Relaxed structures from a DFT study of interstitial O in SiO2 (P3221)

They can include metastable forms, forms that only their symmetry keeps from distorting, and reference structures, such as a clean host or a free molecule. Many lattices were held, and may come from another functional. Learned potentials proposed many of the starting structures, and made any amorphous part.

A supercell with the defect (49 O and 24 Si atoms, charge +1, net moment 1 μB), relaxed in HSE06:
73
Lattice="0 -8.5203 -5.416 0 8.5203 -5.416 9.8384 0 -5.416" pbc="T T T"
O 7.951 0.766 -14.082
O 8.727 3.164 -13.334
O 6.442 -1.206 -13.242
Si 7.325 0.061 -12.794
Si 9.783 -4.281 -12.686
Si 9.7 4.273 -12.689
O 8.919 -3.061 -12.033
O 8.799 5.427 -12.021
O 8.638 -0.405 -11.932
O 6.411 1.019 -11.897
O 3.261 -0.581 -11.504
O 5.649 3.504 -11.463
Si 9.165 -1.719 -11.235
Si 3.723 -1.984 -10.884
Si 6.23 2.17 -10.782
Si 8.697 6.52 -10.839
O 7.655 -5.794 -10.291
O 5.169 -1.787 -10.164
O 2.778 2.437 -10.197
O 7.651 2.528 -10.127
O 7.864 -1.666 -10.042
O 2.752 -2.462 -9.696
O 0.257 1.838 -9.746
O 7.723 5.956 -9.683
O 5.219 1.655 -9.637
O 7.47 -2.787 -9.514
Si 8.632 -6.386 -9.156
Si 1.302 -2.253 -9.046
Si 3.76 1.947 -9.019
Si 8.675 2.018 -8.997
Si 6.283 6.235 -9.024
Si 5.913 -2.262 -8.847
O 0.811 -3.677 -8.481
O 3.231 0.572 -8.364
O 5.684 4.878 -8.407
O 5.484 -3.657 -8.263
O 8.135 0.642 -8.346
O 3.81 3.108 -7.9
O 3.693 -5.469 -7.792
O 1.376 -1.214 -7.798
O 6.246 -1.111 -7.818
O 8.781 3.123 -7.824
Si 4.716 4.276 -7.268
Si 2.331 -0.048 -7.183
Si 7.205 0.041 -7.173
Si 4.621 -4.371 -7.089
O 1.372 -7.359 -6.617
O 3.787 5.435 -6.635
O 1.393 1.082 -6.536
O 6.269 1.169 -6.522
O 3.758 -3.217 -6.393
O 0.808 3.612 -6.153
O 0.896 -4.843 -6.108
O 8.131 -0.632 -6.05
O 5.613 3.689 -6.072
O 3.286 -0.675 -6.046
Si 1.329 -6.249 -5.451
Si 1.295 2.254 -5.433
Si 6.183 2.343 -5.414
Si 3.818 -2.009 -5.324
O 0.594 -1.646 -4.884
O 5.304 -1.735 -4.772
O 2.741 2.521 -4.777
O 0.295 6.818 -4.757
O 0.271 1.783 -4.274
O 5.218 1.87 -4.204
O 2.901 -2.457 -4.074
Si 1.397 -2.23 -3.581
Si 3.725 2.005 -3.611
O 0.729 -3.593 -3.062
O 3.227 0.585 -3.03
O 1.337 -1.133 -2.412
Si 2.307 0.019 -1.829

A supercell with the defect (49 O and 24 Si atoms, charge +1, net moment 1 μB), relaxed in PBEsol:
73
Lattice="0 -8.5203 -5.416 0 8.5203 -5.416 9.8384 0 -5.416" pbc="T T T"
O 7.959 0.724 -14.102
O 8.705 3.141 -13.312
O 6.418 -1.225 -13.218
Si 7.3 0.063 -12.79
Si 9.763 -4.275 -12.685
Si 9.686 4.276 -12.695
O 8.891 -3.036 -12.053
O 8.772 5.452 -12.054
O 8.612 -0.362 -11.881
O 6.36 1.052 -11.935
O 3.254 -0.548 -11.478
O 5.634 3.551 -11.428
Si 9.171 -1.706 -11.222
Si 3.734 -1.968 -10.876
Si 6.227 2.191 -10.784
Si 8.706 6.532 -10.841
O 7.685 -5.806 -10.318
O 5.211 -1.772 -10.197
O 2.812 2.452 -10.231
O 7.682 2.536 -10.166
O 7.931 -1.648 -9.975
O 2.791 -2.458 -9.652
O 0.294 1.821 -9.716
O 7.758 5.945 -9.658
O 5.249 1.65 -9.605
O 7.492 -2.83 -9.512
Si 8.645 -6.406 -9.155
Si 1.309 -2.261 -9.041
Si 3.763 1.939 -9.019
Si 8.678 2.015 -8.999
Si 6.292 6.221 -9.025
Si 5.942 -2.292 -8.868
O 0.805 -3.705 -8.503
O 3.209 0.545 -8.395
O 8.125 0.623 -8.365
O 5.68 4.847 -8.427
O 5.471 -3.702 -8.308
O 3.781 3.09 -7.871
O 3.664 -5.499 -7.762
O 1.336 -1.228 -7.767
O 6.232 -1.146 -7.796
O 8.742 3.118 -7.805
Si 4.702 4.276 -7.262
Si 2.31 -0.044 -7.181
Si 7.187 0.034 -7.175
Si 4.601 -4.367 -7.096
O 1.343 -7.34 -6.647
O 1.359 1.105 -6.558
O 3.762 5.453 -6.649
O 6.231 1.178 -6.55
O 3.726 -3.183 -6.437
O 0.881 -4.813 -6.083
O 0.803 3.651 -6.129
O 3.283 -0.633 -6.021
O 8.127 -0.598 -6.022
O 5.606 3.715 -6.042
Si 1.338 -6.239 -5.455
Si 1.301 2.273 -5.43
Si 6.186 2.345 -5.413
Si 3.826 -1.994 -5.331
O 0.649 -1.629 -4.912
O 5.336 -1.731 -4.802
O 2.774 2.534 -4.805
O 0.333 6.826 -4.789
O 0.303 1.784 -4.239
O 5.247 1.855 -4.173
O 2.939 -2.471 -4.052
Si 1.413 -2.244 -3.583
Si 3.729 1.991 -3.61
O 0.723 -3.623 -3.098
O 3.214 0.551 -3.061
O 1.316 -1.16 -2.386
Si 2.291 0.017 -1.831

A supercell with the defect (49 O and 24 Si atoms, charge +1, net moment 1 μB), relaxed in RPBE:
73
Lattice="0 -8.5203 -5.416 0 8.5203 -5.416 9.8384 0 -5.416" pbc="T T T"
O 7.976 0.684 -14.093
O 8.693 3.118 -13.293
O 6.386 -1.235 -13.201
Si 7.274 0.058 -12.779
Si 9.75 -4.27 -12.683
Si 9.672 4.274 -12.692
O 8.865 -3.026 -12.061
O 8.741 5.452 -12.065
O 6.321 1.076 -11.964
O 8.571 -0.353 -11.827
O 3.249 -0.534 -11.475
O 5.647 3.595 -11.431
Si 9.159 -1.708 -11.204
Si 3.744 -1.957 -10.88
Si 6.233 2.217 -10.8
Si 8.71 6.54 -10.847
O 7.707 -5.836 -10.321
O 5.231 -1.738 -10.21
O 2.821 2.471 -10.236
O 7.708 2.545 -10.206
O 7.975 -1.681 -9.897
O 0.318 1.795 -9.686
O 2.812 -2.47 -9.649
O 5.27 1.675 -9.603
O 7.774 5.956 -9.645
O 7.478 -2.886 -9.519
Si 8.656 -6.435 -9.141
Si 1.32 -2.263 -9.048
Si 3.773 1.948 -9.021
Si 8.682 2.018 -9.014
Si 6.293 6.213 -9.023
Si 5.936 -2.296 -8.874
O 0.816 -3.708 -8.496
O 3.234 0.536 -8.411
O 8.117 0.625 -8.383
O 5.7 4.82 -8.434
O 5.427 -3.708 -8.341
O 3.772 3.088 -7.854
O 1.335 -1.211 -7.783
O 6.227 -1.166 -7.779
O 8.724 3.127 -7.816
O 3.654 -5.52 -7.742
Si 4.713 4.272 -7.255
Si 2.318 -0.031 -7.192
Si 7.184 0.034 -7.182
Si 4.583 -4.361 -7.098
O 1.325 -7.334 -6.651
O 3.772 5.462 -6.656
O 1.364 1.133 -6.585
O 6.211 1.174 -6.559
O 3.695 -3.175 -6.446
O 0.855 -4.807 -6.062
O 0.805 3.679 -6.114
O 3.288 -0.613 -6.017
O 8.143 -0.577 -6.024
O 5.623 3.723 -6.025
Si 1.336 -6.237 -5.446
Si 1.312 2.287 -5.433
Si 6.194 2.336 -5.409
Si 3.821 -1.988 -5.331
O 0.667 -1.626 -4.931
O 5.342 -1.735 -4.809
O 2.793 2.551 -4.811
O 0.353 6.821 -4.813
O 0.322 1.776 -4.235
O 5.261 1.839 -4.159
O 2.944 -2.476 -4.041
Si 1.409 -2.25 -3.585
Si 3.733 1.983 -3.608
O 0.709 -3.636 -3.11
O 3.204 0.535 -3.075
O 1.292 -1.165 -2.382
Si 2.276 0.018 -1.834

A supercell with the defect (49 O and 24 Si atoms, charge +1, net moment 1 μB), relaxed in r2SCAN:
73
Lattice="0 -8.5203 -5.416 0 8.5203 -5.416 9.8384 0 -5.416" pbc="T T T"
O 7.972 0.742 -14.076
O 8.72 3.157 -13.33
O 6.429 -1.209 -13.239
Si 7.311 0.06 -12.788
Si 9.771 -4.275 -12.686
Si 9.693 4.276 -12.693
O 8.905 -3.051 -12.033
O 8.789 5.438 -12.036
O 8.609 -0.397 -11.889
O 6.387 1.039 -11.918
O 3.253 -0.57 -11.496
O 5.637 3.526 -11.452
Si 9.162 -1.72 -11.214
Si 3.731 -1.976 -10.883
Si 6.228 2.184 -10.787
Si 8.705 6.529 -10.843
O 7.667 -5.82 -10.3
O 5.19 -1.779 -10.18
O 2.794 2.442 -10.215
O 7.664 2.53 -10.149
O 7.917 -1.663 -9.974
O 2.771 -2.459 -9.681
O 0.277 1.836 -9.732
O 7.745 5.962 -9.672
O 5.233 1.661 -9.626
O 7.467 -2.83 -9.515
Si 8.642 -6.4 -9.153
Si 1.309 -2.254 -9.047
Si 3.763 1.948 -9.021
Si 8.674 2.021 -9.001
Si 6.291 6.229 -9.027
Si 5.923 -2.278 -8.858
O 0.806 -3.679 -8.485
O 3.225 0.568 -8.374
O 8.122 0.643 -8.353
O 5.691 4.866 -8.414
O 5.458 -3.672 -8.286
O 3.801 3.107 -7.894
O 3.675 -5.485 -7.777
O 1.365 -1.212 -7.795
O 6.244 -1.132 -7.811
O 8.764 3.127 -7.823
Si 4.716 4.276 -7.266
Si 2.324 -0.043 -7.183
Si 7.194 0.037 -7.175
Si 4.602 -4.37 -7.091
O 1.36 -7.351 -6.628
O 3.787 5.444 -6.64
O 1.38 1.09 -6.542
O 6.247 1.165 -6.53
O 3.736 -3.205 -6.407
O 0.886 -4.833 -6.101
O 0.803 3.627 -6.146
O 5.612 3.693 -6.062
O 3.286 -0.659 -6.039
O 8.131 -0.617 -6.043
Si 1.334 -6.243 -5.454
Si 1.296 2.263 -5.432
Si 6.182 2.338 -5.413
Si 3.822 -2.002 -5.328
O 0.626 -1.644 -4.903
O 5.321 -1.745 -4.79
O 2.753 2.524 -4.788
O 0.318 6.816 -4.779
O 0.282 1.788 -4.26
O 5.227 1.869 -4.188
O 2.921 -2.454 -4.061
Si 1.407 -2.235 -3.583
Si 3.723 1.998 -3.61
O 0.727 -3.602 -3.077
O 3.214 0.572 -3.044
O 1.325 -1.143 -2.404
Si 2.296 0.018 -1.831
